Relaxed surfaces of Ti4WO11 (P21/m)

Miller indices refer to the conventional cell with roughly a = 26.0 Å, b = 3.8 Å, c = 3.8 Å, beta = 94.2°. A slab's termination, or an adsorbate's site, needn't be the most stable one. Unless it was free, the lattice is the bulk crystal's, which may come from another functional.

A (100) slab (22 O, 8 Ti and 2 W atoms), relaxed in r2SCAN+rVV10:
32
Lattice="3.7426 0 0 0 3.8096 0 0 0 40.0405" pbc="T T F"
O 2.807 2.015 7.361
W 2.807 1.9 9.044
O 2.807 0.109 9.264
O 0.936 2.069 9.573
O 2.807 2.081 11.298
Ti 0.936 2.121 11.722
O 0.936 0.195 12.088
O 0.936 2.103 13.658
Ti 0.936 0.2 14.041
O 2.807 0.198 14.462
O 0.936 0.197 16.044
Ti 2.807 0.196 16.462
O 2.807 2.102 16.846
O 2.807 0.197 18.427
Ti 2.807 2.102 18.811
O 0.936 2.101 19.228
O 2.807 2.101 20.812
Ti 0.936 2.101 21.229
O 0.936 0.196 21.613
O 0.936 2.101 23.194
Ti 0.936 0.196 23.578
O 2.807 0.196 23.996
O 0.936 0.195 25.578
Ti 2.807 0.193 25.999
O 2.807 2.099 26.382
O 2.807 0.197 27.953
Ti 2.807 2.082 28.319
O 0.936 2.122 28.742
O 2.807 2.133 30.467
O 0.936 0.284 30.777
W 0.936 2.302 30.996
O 0.936 2.188 32.68

A (100) slab (44 O, 16 Ti and 4 W atoms), relaxed in r2SCAN+rVV10 with the first 34 atoms held:
64
Lattice="3.7426 0 0 0 3.8096 0 0 0 65.9199" pbc="T T F"
O 0.936 2.101 19.228
O 2.807 2.101 20.813
Ti 0.936 2.101 21.229
O 0.936 0.196 21.613
O 0.936 2.101 23.194
Ti 0.936 0.197 23.578
O 2.807 0.196 23.995
O 0.936 0.195 25.578
Ti 2.807 0.194 25.999
O 2.807 2.1 26.381
O 2.807 0.198 27.953
Ti 2.807 2.081 28.319
O 0.936 2.124 28.742
O 2.807 2.138 30.457
O 0.936 0.29 30.764
W 0.936 2.316 30.983
O 0.936 2.195 32.671
O 2.807 0.299 33.249
W 2.807 0.178 34.936
O 2.807 2.204 35.156
O 0.936 0.356 35.463
O 2.807 0.37 37.178
Ti 0.936 0.413 37.601
O 0.936 2.296 37.967
O 0.936 0.394 39.539
Ti 0.936 2.3 39.921
O 2.807 2.299 40.342
O 0.936 2.298 41.925
Ti 2.807 2.297 42.342
O 2.807 0.393 42.726
O 2.807 2.298 44.307
Ti 2.807 0.393 44.691
O 0.936 0.393 45.107
O 2.807 0.393 46.692
O 2.807 2.015 7.361
W 2.807 1.9 9.044
O 2.807 0.109 9.264
O 0.936 2.069 9.573
O 2.807 2.081 11.298
Ti 0.936 2.121 11.722
O 0.936 0.195 12.088
O 0.936 2.103 13.658
Ti 0.936 0.2 14.041
O 2.807 0.198 14.462
O 0.936 0.197 16.044
Ti 2.807 0.196 16.462
O 2.807 2.102 16.846
O 2.807 0.197 18.427
Ti 2.807 2.102 18.811
Ti 0.936 0.392 47.109
O 0.936 2.297 47.493
O 0.936 0.392 49.074
Ti 0.936 2.298 49.458
O 2.807 2.297 49.876
O 0.936 2.296 51.458
Ti 2.807 2.294 51.879
O 2.807 0.391 52.262
O 2.807 2.299 53.832
Ti 2.807 0.373 54.198
O 0.936 0.413 54.621
O 2.807 0.425 56.347
O 0.936 2.385 56.656
W 0.936 0.594 56.876
O 0.936 0.479 58.559
